Relaxed crystal structures

BaLaCo2O6 (P4/mmm), relaxed in r2SCAN:
{"group": "P4/mmm", "cell": {"a": 3.924, "c": 7.532}, "sites": [["Ba", "1a", 0, 0, 0], ["La", "1b", 0, 0, 0.5], ["Co", "2h", 0.5, 0.5, 0.2501], ["O", "1c", 0.5, 0.5, 0], ["O", "1d", 0.5, 0.5, 0.5], ["O", "4i", 0, 0.5, 0.2675]]}

BaLaMn2O6 (R32), relaxed in r2SCAN:
{"group": "R32", "cell": {"a": 5.523, "c": 13.498}, "sites": [["Ba", "3a", 0, 0, 0], ["La", "3b", 0, 0, 0.5], ["Mn", "6c", 0, 0, 0.2501], ["O", "9d", 0.5124, 0, 0], ["O", "9e", 0.4656, 0, 0.5]]}

Ba2CrMoO6 (P63mc), relaxed in r2SCAN:
{"group": "P6_3mc", "cell": {"a": 5.78, "c": 9.3}, "sites": [["Ba", "2a", 0, 0, 0], ["Ba", "2b", "1/3", "2/3", 0.238], ["Cr", "2b", "1/3", "2/3", 0.6014], ["Mo", "2b", "1/3", "2/3", 0.869], ["O", "6c", 0.1793, 0.8207, 0.7362], ["O", "6c", 0.4987, 0.5013, 0.9832]]}

Ba2FeReO6 (P63mc), relaxed in r2SCAN:
{"group": "P6_3mc", "cell": {"a": 5.766, "c": 9.514}, "sites": [["Ba", "2a", 0, 0, 0], ["Ba", "2b", "1/3", "2/3", 0.2389], ["Fe", "2b", "1/3", "2/3", 0.5897], ["Re", "2b", "1/3", "2/3", 0.871], ["O", "6c", 0.1799, 0.8201, 0.7479], ["O", "6c", 0.495, 0.505, 0.9877]]}

Ba2FeMoO6 (P63mc), relaxed in r2SCAN:
{"group": "P6_3mc", "cell": {"a": 5.811, "c": 9.36}, "sites": [["Ba", "2a", 0, 0, 0], ["Ba", "2b", "1/3", "2/3", 0.2409], ["Fe", "2b", "1/3", "2/3", 0.5991], ["Mo", "2b", "1/3", "2/3", 0.8663], ["O", "6c", 0.1766, 0.8234, 0.7481], ["O", "6c", 0.4938, 0.5062, 0.987]]}

Ba2FeOsO6 (P63mc), relaxed in r2SCAN:
{"group": "P6_3mc", "cell": {"a": 5.761, "c": 9.553}, "sites": [["Ba", "2a", 0, 0, 0], ["Ba", "2b", "1/3", "2/3", 0.2472], ["Fe", "2b", "1/3", "2/3", 0.6008], ["Os", "2b", "1/3", "2/3", 0.8826], ["O", "6c", 0.1811, 0.8189, 0.7577], ["O", "6c", 0.4967, 0.5033, 1.001]]}

Ba2FeTcO6 (P63mc), relaxed in r2SCAN:
{"group": "P6_3mc", "cell": {"a": 5.755, "c": 9.506}, "sites": [["Ba", "2a", 0, 0, 0], ["Ba", "2b", "1/3", "2/3", 0.2436], ["Fe", "2b", "1/3", "2/3", 0.596], ["Tc", "2b", "1/3", "2/3", 0.877], ["O", "6c", 0.1806, 0.8194, 0.7531], ["O", "6c", 0.4966, 0.5034, 0.9955]]}
